Relaxed surfaces of Sc19In10Rb4 (P-3m1)

Miller indices refer to the conventional cell with roughly a = 5.0 Å, c = 46.2 Å. A slab's termination, or an adsorbate's site, needn't be the most stable one. Unless it was free, the lattice is the bulk crystal's, which may come from another functional.

A (11-23) slab (50 In, 20 Rb and 95 Sc atoms, net moment 43.6 μB), relaxed in r2SCAN+rVV10 with the first 91 atoms held:
165
Lattice="8.697 0 0 4.3485 46.9226 0 0 0 31.2036" pbc="T T F"
Rb 5.798 24.109 12.219
In 1.449 9.549 12.395
Sc 7.247 9.677 12.416
In 7.247 40.681 12.371
Sc 10.146 40.667 12.369
Sc 4.348 42.217 12.621
Sc 4.348 11.221 12.667
Sc 1.449 12.517 12.878
In 7.247 12.704 12.908
Rb 8.697 28.332 12.906
Sc 7.247 43.768 12.873
In 10.146 43.762 12.872
Sc 4.348 45.311 13.124
Rb 4.348 15.367 13.341
In 5.798 30.995 13.339
Sc 2.899 31.182 13.37
In 7.247 46.859 13.376
Sc 10.146 46.853 13.375
Sc 8.697 1.482 13.627
Sc 8.697 32.478 13.58
Sc 5.798 34.022 13.831
Sc 2.899 3.032 13.879
In 5.798 3.018 13.877
In 11.596 34.15 13.852
Rb 7.247 19.589 14.028
Sc 8.697 4.567 14.129
Sc 8.697 35.615 14.091
In 5.798 37.162 14.342
Sc 11.596 37.204 14.349
In 2.899 6.134 14.383
Sc 5.798 6.091 14.377
Sc 8.697 7.681 14.635
Sc 8.697 38.729 14.597
Rb 10.146 23.706 14.698
Sc 5.798 40.264 14.847
In 11.596 40.278 14.849
In 5.798 9.146 14.873
Sc 2.899 9.274 14.894
Sc 8.697 10.818 15.145
Sc 8.697 41.814 15.099
Sc 5.798 12.114 15.356
In 2.899 12.301 15.386
Rb 4.348 27.929 15.384
In 5.798 43.36 15.35
Sc 11.596 43.365 15.351
Sc 8.697 44.908 15.602
Rb 8.697 14.964 15.819
In 10.146 30.592 15.817
Sc 7.247 30.779 15.848
Sc 5.798 46.45 15.853
In 11.596 46.456 15.854
Sc 4.348 1.079 16.105
Sc 4.348 32.075 16.058
Sc 10.146 33.619 16.31
In 7.247 33.747 16.33
In 1.449 2.615 16.355
Sc 7.247 2.629 16.357
Rb 2.899 19.186 16.506
Sc 4.348 4.164 16.607
Sc 4.348 35.212 16.569
Sc 7.247 36.801 16.827
In 10.146 36.759 16.82
Sc 1.449 5.689 16.855
In 7.247 5.731 16.861
Sc 4.348 7.278 17.113
Sc 4.348 38.326 17.075
Rb 5.798 23.303 17.176
In 7.247 39.875 17.327
Sc 10.146 39.861 17.325
In 1.449 8.743 17.351
Sc 7.247 8.871 17.372
Sc 4.348 10.415 17.623
Sc 4.348 41.411 17.577
Sc 1.449 11.711 17.834
Sc 7.247 42.962 17.829
In 10.146 42.957 17.828
In 7.247 11.898 17.864
Rb 8.697 27.526 17.862
Sc 4.348 44.505 18.08
Rb 4.348 14.561 18.297
In 5.798 30.189 18.295
Sc 2.899 30.376 18.326
Sc 10.146 46.047 18.331
In 7.247 46.053 18.332
Sc 8.697 31.672 18.536
Sc 8.697 0.676 18.583
Sc 2.899 2.226 18.835
In 5.798 2.212 18.833
Sc 5.798 33.216 18.788
In 11.596 33.344 18.808
Rb 7.247 18.783 18.984
Rb 8.579 29.679 7.437
Sc 3.063 32.443 8.261
In 5.931 32.044 8.464
Sc 8.665 33.367 8.723
Sc 5.609 35.011 8.764
In 11.364 35.203 8.901
Sc 8.651 36.478 9.301
Sc 11.723 38.18 9.256
In 5.968 38.056 9.424
Rb 10.053 24.59 9.792
Sc 8.671 39.548 9.792
Sc 5.669 41.152 9.795
In 11.415 41.169 9.841
Rb 4.343 28.89 10.193
Sc 8.698 42.625 10.284
In 5.971 44.205 10.342
Sc 11.718 44.226 10.31
In 10.286 31.469 10.714
Sc 1.322 0.359 10.808
In 7.071 0.37 10.842
Sc 8.693 45.705 10.785
Sc 7.371 31.531 10.927
Sc 4.412 32.883 11.069
Sc 4.343 1.865 11.289
In 1.611 3.43 11.347
Sc 7.358 3.465 11.313
In 7.185 34.554 11.329
Sc 10.092 34.443 11.398
Rb 2.754 20.06 11.535
Sc 4.361 36.095 11.572
Sc 4.331 4.957 11.781
Sc 1.292 6.5 11.816
In 7.036 6.548 11.833
In 10.229 37.6 11.815
Sc 7.326 37.598 11.949
Sc 4.386 39.152 12.062
Sc 4.287 8.046 12.298
Sc 8.759 34.846 18.905
Sc 8.66 3.741 19.142
Sc 5.72 5.294 19.255
In 2.816 5.292 19.388
In 6.01 36.345 19.371
Sc 11.754 36.393 19.387
Sc 8.714 37.936 19.422
Sc 8.684 6.797 19.631
Rb 10.292 22.832 19.669
Sc 2.953 8.45 19.806
In 5.86 8.339 19.875
Sc 5.687 39.427 19.89
In 11.434 39.463 19.857
Sc 8.702 41.028 19.915
Sc 8.633 10.009 20.135
Sc 5.675 11.361 20.277
In 5.975 42.523 20.361
Sc 11.724 42.534 20.395
Sc 8.701 44.11 20.419
In 2.76 11.423 20.49
Sc 4.347 0.267 20.919
Sc 5.676 45.589 20.894
In 11.423 45.61 20.861
Rb 8.703 14.003 21.01
In 1.631 1.724 21.362
Sc 7.377 1.741 21.409
Sc 4.374 3.345 21.412
Rb 2.993 18.303 21.412
In 7.077 4.837 21.78
Sc 1.323 4.713 21.948
Sc 4.394 6.415 21.903
In 1.682 7.689 22.302
Sc 7.437 7.881 22.44
Sc 4.38 9.526 22.481
In 7.115 10.849 22.74
Sc 1.285 10.449 22.943
Rb 4.467 13.213 23.766

A (11-22) slab (50 In, 20 Rb and 95 Sc atoms, net moment 47.2 μB), relaxed in r2SCAN+rVV10 with the first 59 atoms held:
165
Lattice="8.697 0 0 0 46.5856 0 0 0 28.2614" pbc="T T F"
Sc 0 2.034 11.973
Sc 2.899 3.595 12.142
In 5.798 3.581 12.14
Sc 0 5.141 12.309
Rb 4.348 28.537 12.321
In 2.899 6.719 12.481
Sc 5.798 6.677 12.476
Sc 0 8.277 12.649
In 1.449 31.219 12.611
Sc 7.247 31.408 12.632
In 5.798 9.753 12.809
Sc 2.899 9.882 12.823
Sc 4.348 32.713 12.773
Sc 1.449 34.268 12.942
Sc 0 11.438 12.992
In 7.247 34.397 12.956
Sc 5.798 12.742 13.134
Sc 4.348 35.873 13.116
In 2.899 12.931 13.154
In 1.449 37.431 13.285
Sc 7.247 37.473 13.289
Rb 0 15.614 13.445
Sc 4.348 39.009 13.456
Sc 1.449 40.555 13.624
In 7.247 40.569 13.625
Sc 4.348 42.117 13.793
Rb 2.899 19.866 13.906
In 1.449 43.673 13.962
Sc 7.247 43.679 13.962
Sc 4.348 45.233 14.131
Sc 1.449 0.201 14.299
In 7.247 0.206 14.3
Rb 5.798 24.013 14.355
Sc 4.348 1.763 14.469
In 1.449 3.31 14.636
Sc 7.247 3.324 14.638
Sc 4.348 4.871 14.805
Rb 0 28.266 14.817
Sc 1.449 6.406 14.972
In 7.247 6.449 14.977
Sc 4.348 8.007 15.145
In 5.798 30.948 15.107
Sc 2.899 31.137 15.128
In 1.449 9.483 15.305
Sc 7.247 9.611 15.319
Sc 0 32.442 15.269
Sc 5.798 33.997 15.438
Sc 4.348 11.167 15.488
In 2.899 34.126 15.452
Sc 1.449 12.472 15.63
Sc 0 35.602 15.612
In 7.247 12.661 15.65
Sc 2.899 37.203 15.785
In 5.798 37.16 15.781
Rb 4.348 15.343 15.941
Sc 0 38.738 15.952
In 2.899 40.299 16.121
Sc 5.798 40.285 16.12
Sc 0 41.846 16.289
Rb 8.669 15.175 7.532
Sc 1.37 35.095 7.932
Sc 0.192 11.399 8.07
Sc 5.777 11.526 8.051
In 7.177 34.926 8.132
In 2.918 12.461 8.158
Sc 7.399 38.024 8.161
Sc 4.377 36.379 8.3
In 1.659 38.051 8.278
Sc 1.32 41.144 8.477
Sc 4.378 39.533 8.598
In 7.063 41.117 8.633
Sc 7.382 44.237 8.803
Rb 2.616 20.154 8.857
Sc 4.35 42.655 8.956
In 1.633 44.228 8.972
Sc 1.301 0.767 9.156
In 7.055 0.732 9.317
Sc 4.344 45.757 9.294
Rb 5.649 24.32 9.409
Sc 7.362 3.826 9.548
Rb 8.584 29.061 9.482
Sc 4.34 2.269 9.623
In 1.615 3.834 9.583
Sc 4.323 5.376 9.942
Sc 1.307 6.898 9.879
In 7.048 6.87 9.895
In 5.873 31.568 10.103
Sc 2.964 31.979 10.05
Sc 4.376 8.539 10.169
In 1.616 9.951 10.232
Sc 8.602 33.05 10.248
Sc 7.303 9.89 10.267
Rb 4.44 15.542 10.313
In 7.135 12.908 10.389
Sc 5.654 34.509 10.533
In 2.771 34.808 10.473
Sc 4.33 11.625 10.648
Sc 1.354 12.937 10.621
Sc 8.662 36.201 10.629
In 5.852 37.717 10.748
Sc 2.95 37.796 10.856
Sc 8.672 39.317 10.879
In 2.82 40.869 11.078
Rb 7.098 19.818 11.228
Sc 5.723 40.831 11.198
Sc 8.689 42.41 11.221
In 5.874 43.957 11.41
Sc 2.965 43.949 11.536
Sc 8.689 45.514 11.552
In 2.816 0.483 11.749
Rb 1.341 24.193 11.833
Sc 5.724 0.47 11.877
Rb 7.356 19.687 16.428
Sc 2.973 43.41 16.384
In 5.881 43.397 16.512
Sc 0.008 44.951 16.709
Sc 5.732 46.516 16.725
In 2.823 46.508 16.851
Sc 0.008 1.47 17.041
Rb 1.599 24.062 17.033
Sc 2.974 3.048 17.063
In 5.877 3.01 17.183
Sc 0.025 4.563 17.382
Sc 5.747 6.084 17.405
In 2.845 6.162 17.513
Sc 0.035 7.678 17.633
Sc 7.343 30.942 17.64
Sc 4.367 32.255 17.613
Sc 3.043 9.37 17.728
In 5.926 9.071 17.789
Rb 4.257 28.337 17.949
In 1.562 30.972 17.873
Sc 0.095 10.829 18.014
In 7.081 33.928 18.029
Sc 1.394 33.99 17.994
Sc 4.321 35.341 18.092
Sc 5.733 11.9 18.211
In 2.824 12.312 18.158
Sc 4.374 38.503 18.32
In 1.649 37.01 18.367
Sc 7.39 36.981 18.382
Sc 4.357 41.61 18.639
In 7.082 40.045 18.679
Sc 1.335 40.054 18.713
Rb 0.113 14.818 18.779
Rb 3.048 19.56 18.853
In 1.642 43.147 18.944
Sc 4.353 44.708 18.967
Sc 7.396 43.112 19.105
Sc 4.347 1.224 19.305
In 7.064 46.237 19.289
Rb 6.081 23.725 19.405
Sc 1.315 46.229 19.459
In 1.634 2.763 19.628
Sc 4.319 4.347 19.663
Sc 7.377 2.735 19.785
In 7.038 5.829 19.984
Sc 4.32 7.5 19.961
Sc 1.298 5.856 20.101
In 1.52 8.953 20.13
In 5.779 31.418 20.103
Sc 2.92 32.353 20.21
Sc 8.505 32.48 20.191
Sc 7.327 8.785 20.329
Rb 0.028 28.705 20.73

A (01-11) slab (30 In, 12 Rb and 57 Sc atoms, net moment 23 μB), relaxed in r2SCAN+rVV10 with the first 35 atoms held:
99
Lattice="5.0212 0 0 -2.5106 46.5179 0 0 0 28.8724" pbc="T T F"
Sc 0 8.041 12.263
Sc 0 38.883 12.279
In 0 4.941 12.555
In 0 35.802 12.569
Sc 0 1.827 12.847
Sc 0 32.808 12.85
Rb 2.511 17.127 12.866
In 2.511 45.227 13.14
Sc 2.511 12.945 13.259
Sc 2.511 42.105 13.433
Sc 2.511 9.78 13.556
In 2.511 38.976 13.727
Sc 2.511 6.639 13.851
Rb 0 21.521 13.91
Sc 2.511 35.808 14.024
Sc 2.511 3.527 14.143
In 2.511 32.755 14.311
Sc 2.511 0.406 14.436
In 0 14.576 14.562
Sc 0 43.804 14.729
Sc 0 11.522 14.848
Rb 2.511 25.81 14.963
Sc 0 40.692 15.021
In 0 8.355 15.146
Sc 0 37.551 15.316
Sc 0 5.226 15.44
Sc 0 34.386 15.613
In 0 2.104 15.733
Sc 2.511 14.522 16.023
Rb 0 30.204 16.006
Sc 2.511 45.504 16.025
In 2.511 11.529 16.304
In 2.511 42.39 16.318
Sc 2.511 8.448 16.593
Sc 2.511 39.289 16.609
Sc 2.511 39.064 8.058
In 2.511 36.13 8.205
In 2.513 4.255 8.42
Rb 0 16.561 8.434
Sc 2.511 33.256 8.378
Sc 2.498 1.198 8.461
In -0.01 44.697 8.864
Sc -0.003 41.567 9.058
Sc -0.001 12.529 9.166
In 0.001 38.585 9.4
Sc 0 9.44 9.489
Rb 2.51 20.997 9.547
Sc -0.002 6.116 9.625
Sc 0 35.428 9.574
Sc -0.001 3.041 9.739
In 0 32.52 9.891
In 2.511 14.085 10.062
Sc 2.508 46.457 10.099
Sc 2.506 43.37 10.286
Sc 2.511 11.079 10.529
In 2.511 7.916 10.574
Rb 0 25.283 10.649
Sc 2.508 40.344 10.84
Sc 2.51 37.263 10.991
Sc 2.51 4.782 11.17
Rb 2.51 29.942 11.193
Sc 2.511 34.01 11.291
In 2.512 1.678 11.371
Sc 0 14.146 11.661
Sc -0.002 45.07 11.691
In 0 11.147 12.024
In -0.001 41.981 11.968
In 2.511 36.184 16.848
In 2.512 5.349 16.905
Sc 2.512 2.261 17.182
Sc 2.511 33.185 17.212
In -0.001 45.653 17.501
Sc 0 13.321 17.581
Rb 0 17.389 17.679
Sc 0.001 42.549 17.702
Sc 0 10.068 17.881
Sc 0.003 6.987 18.032
Rb 2.511 22.048 18.223
Sc 0 36.251 18.344
In 0 39.415 18.298
Sc 0.004 3.961 18.587
Sc 0.002 0.874 18.773
In 0 33.246 18.81
In 2.511 14.811 18.981
Sc 2.512 44.29 19.133
Sc 2.513 41.215 19.247
Sc 2.511 11.903 19.298
Rb 0 26.334 19.326
Sc 2.511 37.891 19.384
In 2.51 8.746 19.472
Sc 2.511 34.802 19.707
Sc 2.514 5.764 19.814
In 2.521 2.634 20.009
Rb 2.511 30.77 20.438
Sc 0.013 46.133 20.411
Sc 0 14.074 20.494
In -0.002 43.075 20.453
In 0 11.201 20.667
Sc -0.001 8.267 20.814

A (01-11) slab (50 In, 20 Rb and 95 Sc atoms, net moment 38.7 μB), relaxed in r2SCAN+rVV10 with the first 35 atoms held:
165
Lattice="5.0212 0 0 -2.5106 46.5179 0 0 0 37.5313" pbc="T T F"
Sc 2.511 8.448 16.593
Sc 2.511 39.289 16.609
In 2.511 5.348 16.884
In 2.511 36.209 16.898
Sc 2.511 2.234 17.176
Rb 0 17.533 17.196
Sc 2.511 33.215 17.179
In 0 45.634 17.469
Sc 0 13.351 17.588
Sc 0 42.511 17.762
Sc 0 10.186 17.886
In 0 39.382 18.056
Sc 0 7.046 18.18
Rb 2.511 21.928 18.239
Sc 0 36.215 18.353
Sc 0 3.934 18.473
In 0 33.161 18.64
Sc 0 0.813 18.766
In 2.511 14.983 18.891
Sc 2.511 44.21 19.059
Sc 2.511 11.929 19.178
Rb 0 26.216 19.292
Sc 2.511 41.098 19.351
In 2.511 8.762 19.475
Sc 2.511 37.957 19.646
Sc 2.511 5.632 19.769
Sc 2.511 34.793 19.943
In 2.511 2.51 20.062
Rb 2.511 30.611 20.336
Sc 0 14.929 20.352
Sc 0 45.91 20.355
In 0 11.935 20.633
In 0 42.796 20.647
Sc 0 8.854 20.922
Sc 0 39.696 20.938
Sc 2.511 39.134 8.096
In 2.511 36.202 8.177
Sc 2.51 33.326 8.326
In 2.51 4.245 8.418
Rb 0 16.547 8.429
Sc 2.498 1.198 8.466
In -0.008 44.709 8.88
Sc -0.001 12.499 9.146
Sc -0.004 41.608 9.095
Sc -0.001 9.427 9.445
Rb 2.511 21.067 9.513
Sc 0 35.48 9.505
In 0 38.648 9.46
Sc -0.003 6.078 9.584
Sc -0.002 3.025 9.738
In 0 32.575 9.844
In 2.51 14.053 10.041
Sc 2.507 46.455 10.1
Sc 2.506 43.383 10.303
In 2.51 7.886 10.509
Sc 2.51 11.047 10.517
Rb 0 25.362 10.557
Sc 2.508 40.376 10.891
Sc 2.51 37.312 10.972
Rb 2.51 29.996 11.127
Sc 2.509 4.776 11.171
Sc 2.51 34.064 11.245
In 2.512 1.676 11.377
Sc 0 14.109 11.635
Sc -0.003 45.081 11.71
In -0.001 11.107 12.027
In -0.002 42.005 12.006
Sc -0.001 7.98 12.162
Sc 0 38.916 12.367
In 0 35.856 12.491
In -0.001 4.907 12.575
Sc 0 1.807 12.842
Rb 2.51 17.093 12.78
Sc 0 32.86 12.807
In 2.508 45.247 13.148
Sc 2.51 12.914 13.237
Sc 2.51 9.742 13.532
Sc 2.509 42.177 13.465
Sc 2.51 6.65 13.841
Rb 0 21.552 13.848
In 2.511 39.011 13.767
Sc 2.511 35.85 13.986
Sc 2.511 3.501 14.165
In 2.51 32.786 14.274
Sc 2.51 0.418 14.455
In 0 14.569 14.53
Rb 2.511 25.857 14.848
Sc -0.002 43.813 14.764
Sc 0 11.526 14.878
Sc -0.001 40.724 15.035
In 0 8.348 15.1
Sc 0 37.55 15.338
Sc 0 5.234 15.444
Sc 0 34.406 15.59
In 0.001 2.102 15.732
Rb 0 30.224 15.894
Sc 2.51 14.511 16.009
Sc 2.51 45.504 16.032
In 2.511 11.521 16.306
In 2.51 42.393 16.34
In 0 5.751 21.191
In 0 36.623 21.226
Sc 0 2.64 21.499
Sc 0 33.633 21.523
Rb 2.511 17.92 21.638
In 2.51 46.042 21.8
Sc 2.511 13.738 21.942
Sc 2.511 42.91 22.087
Sc 2.511 10.594 22.194
In 2.511 39.796 22.431
Sc 2.512 7.42 22.496
Rb 0 22.287 22.684
Sc 2.51 36.618 22.653
Sc 2.512 4.331 22.768
In 2.511 33.575 23.001
Sc 2.511 1.208 23.077
In 0 15.358 23.258
Sc 0 44.643 23.367
Sc 0 12.294 23.546
Rb 2.511 26.592 23.683
Sc 0.001 41.494 23.69
In 0 9.133 23.764
Sc 0 38.402 23.999
Sc 0.002 5.967 24.067
Sc 0 35.23 24.294
In 0.002 2.896 24.383
Sc 2.511 15.284 24.724
Sc 2.511 46.337 24.69
Rb 0 31.051 24.751
In 2.511 12.288 25.041
In 2.512 43.237 24.956
Sc 2.511 9.228 25.164
Sc 2.511 40.164 25.369
In 2.513 6.139 25.525
In 2.511 37.037 25.504
Sc 2.514 3.062 25.822
Sc 2.511 34.035 25.896
In -0.001 46.468 26.155
Sc 0 14.08 26.286
Rb 0 18.148 26.405
Sc 0.001 43.368 26.36
Sc 0.002 7.768 26.64
Sc 0 10.832 26.559
Rb 2.51 22.781 26.974
Sc 0.001 37.097 27.014
In 0 40.258 27.023
Sc 0.004 4.761 27.228
Sc 0.004 1.689 27.431
In 0.001 34.09 27.49
In 2.511 15.569 27.688
Sc 2.513 45.119 27.793
Sc 2.513 42.066 27.947
Sc 2.511 12.664 28.027
Rb 0 27.076 28.018
In 2.51 9.496 28.072
Sc 2.511 38.717 28.087
Sc 2.514 6.536 28.436
Sc 2.512 35.645 28.386
In 2.518 3.435 28.651
Sc 2.523 0.428 29.065
Rb 2.511 31.597 29.102
In 0 43.898 29.114
Sc 0 14.818 29.206
Sc 0 9.01 29.435
In 0 11.942 29.354

A (10-10) slab (30 In, 12 Rb and 57 Sc atoms, net moment 16.8 μB), relaxed in r2SCAN+rVV10:
99
Lattice="5.0212 0 0 0 46.3142 0 0 0 27.496" pbc="T T F"
Sc 0 13.387 7.517
Sc 0 7.499 7.718
In 0 10.529 7.761
Sc 0 1.394 7.882
In 0 4.466 7.909
Sc 0 41.578 8.036
Sc 0 35.565 8.086
In 0 44.641 8.056
Rb 0 25.199 8.214
In 0 38.515 8.206
In 0 32.654 8.331
Rb 2.511 16.487 8.848
Sc 2.511 9.178 9.07
Sc 2.511 12.294 9.073
Rb 2.511 29.827 9.109
Sc 2.511 6.057 9.2
Sc 2.511 2.996 9.258
Sc 2.511 46.191 9.329
Sc 2.511 40.003 9.434
Sc 2.511 43.132 9.421
Sc 2.511 33.81 9.659
Sc 2.511 36.932 9.71
In 0 13.917 10.398
In 0 7.705 10.644
Sc 0 10.836 10.614
Rb 0 20.995 10.613
Sc 0 4.584 10.748
In 0 1.482 10.805
Sc 0 44.703 10.898
In 0 41.608 10.96
In 0 35.405 11.056
Sc 0 38.531 11.052
Sc 0 32.4 11.199
Sc 2.511 13.786 11.907
In 2.511 10.791 12.043
Sc 2.511 7.718 12.086
Sc 2.511 1.509 12.24
In 2.511 4.615 12.199
Sc 2.511 41.602 12.392
In 2.511 44.72 12.352
Rb 2.511 25.26 12.472
In 2.511 38.494 12.511
Sc 2.511 35.311 12.558
In 2.511 32.242 12.679
Rb 0 16.723 13.375
Sc 0 9.338 13.542
Sc 0 12.559 13.451
Sc 0 6.218 13.589
Sc 0 0 13.748
Sc 0 3.101 13.672
Sc 0 43.213 13.824
Sc 0 40.096 13.907
Sc 0 33.755 14.045
Sc 0 36.976 13.954
Rb 0 29.591 14.121
In 2.511 14.072 14.817
Sc 2.511 11.004 14.938
In 2.511 7.821 14.985
Rb 2.511 21.054 15.024
In 2.511 1.595 15.144
Sc 2.511 4.712 15.104
In 2.511 41.699 15.297
Sc 2.511 44.806 15.256
Sc 2.511 38.596 15.41
In 2.511 35.523 15.453
Sc 2.511 32.528 15.589
Sc 0 13.914 16.297
Sc 0 7.783 16.444
In 0 10.91 16.44
In 0 4.706 16.536
Sc 0 1.611 16.598
Sc 0 41.73 16.748
In 0 44.832 16.691
Rb 0 25.319 16.883
Sc 0 35.478 16.882
In 0 38.61 16.852
In 0 32.398 17.098
Sc 2.511 9.382 17.786
Sc 2.511 12.505 17.837
Sc 2.511 3.182 18.075
Sc 2.511 6.311 18.062
Sc 2.511 0.123 18.167
Sc 2.511 43.318 18.238
Sc 2.511 40.258 18.296
Rb 2.511 16.487 18.387
Sc 2.511 34.02 18.423
Sc 2.511 37.136 18.426
Rb 2.511 29.827 18.648
In 0 13.66 19.165
In 0 7.799 19.29
Rb 0 21.116 19.282
In 0 1.673 19.44
Sc 0 10.749 19.41
Sc 0 4.736 19.46
In 0 41.848 19.587
Sc 0 44.92 19.614
In 0 35.785 19.735
Sc 0 38.815 19.778
Sc 0 32.927 19.979

A (10-11) slab (30 In, 12 Rb and 57 Sc atoms, net moment 16.8 μB), relaxed in r2SCAN+rVV10:
99
Lattice="5.0212 0 0 2.5106 46.5179 0 0 0 30.0806" pbc="T T F"
In 5.019 32.194 8.403
Sc 5.03 35.117 8.431
In 5.033 38.052 8.806
Rb 2.509 29.34 8.922
Sc 5.033 41.111 8.924
In 5.039 44.157 9.208
Sc 2.524 0.704 9.33
In 2.53 3.756 9.621
Sc 2.528 6.792 9.718
Rb 5.023 20.522 9.798
Sc 2.512 33.229 9.838
In 2.514 9.801 10.032
Sc 2.51 12.68 10.051
Sc 2.517 36.331 10.159
Sc 2.519 39.422 10.188
Sc 2.518 42.522 10.443
Sc 2.518 45.588 10.634
Sc 5.029 2.165 10.845
Sc 5.027 5.232 11.065
Sc 5.025 8.332 11.237
Sc 5.022 31.674 11.234
In 5.022 34.683 11.373
Sc 5.025 11.442 11.487
Rb 2.512 24.58 11.621
Sc 5.027 37.798 11.643
Rb 5.019 15.666 11.658
In 5.024 40.87 11.842
Sc 5.028 43.956 12.05
In 2.513 0.525 12.25
Sc 2.516 3.619 12.464
In 2.51 6.733 12.656
In 2.511 31.398 12.699
Sc 2.509 9.862 12.903
Sc 2.511 34.468 12.859
In 2.508 12.942 12.969
In 2.515 37.633 13.094
Sc 2.513 40.738 13.263
In 2.516 43.841 13.503
Sc 5.024 0.419 13.676
In 5.026 3.512 13.916
Rb 5.023 28.623 13.89
Rb 2.51 20.024 14.042
Sc 5.022 6.606 14.09
Sc 5.023 32.769 14.185
In 5.019 9.67 14.322
Sc 5.023 35.993 14.4
Sc 5.019 12.66 14.453
Sc 5.021 39.097 14.63
Sc 5.021 42.208 14.836
Sc 5.021 45.298 15.04
Sc 2.511 1.871 15.245
Sc 2.511 4.982 15.451
Sc 2.513 31.419 15.628
Sc 2.509 8.086 15.68
In 2.513 34.409 15.759
Sc 2.509 11.31 15.895
Rb 5.022 24.055 16.038
Sc 2.51 37.473 15.991
Rb 2.509 15.456 16.19
In 2.506 40.567 16.165
Sc 2.508 43.66 16.404
In 5.016 0.238 16.577
Sc 5.018 3.341 16.817
In 5.017 6.446 16.987
In 5.024 31.137 17.112
Sc 5.021 9.611 17.221
Sc 5.022 34.217 17.177
In 5.021 12.681 17.381
In 5.022 37.346 17.424
Sc 5.016 40.46 17.616
In 5.019 43.554 17.83
Sc 2.504 0.123 18.031
In 2.508 3.209 18.239
Sc 2.505 6.281 18.437
Rb 2.513 28.413 18.422
Rb 5.02 19.499 18.459
Sc 2.507 32.637 18.594
In 2.51 9.396 18.707
Sc 2.51 12.405 18.847
Sc 2.507 35.747 18.844
Sc 2.504 38.847 19.016
Sc 2.502 41.914 19.236
Sc 2.503 45.009 19.447
Sc 5.014 1.557 19.638
Sc 5.013 4.657 19.893
Sc 5.015 7.748 19.922
Sc 5.021 31.399 20.03
In 5.018 34.278 20.049
Sc 5.02 10.85 20.243
Rb 2.509 23.557 20.283
Sc 5.003 37.287 20.362
In 5.002 40.323 20.46
Sc 5.007 43.375 20.75
In 5.004 46.44 20.872
Sc 2.498 2.968 21.157
Rb 5.022 14.739 21.158
In 2.499 6.027 21.274
Sc 2.502 8.962 21.65
In 2.513 11.885 21.677
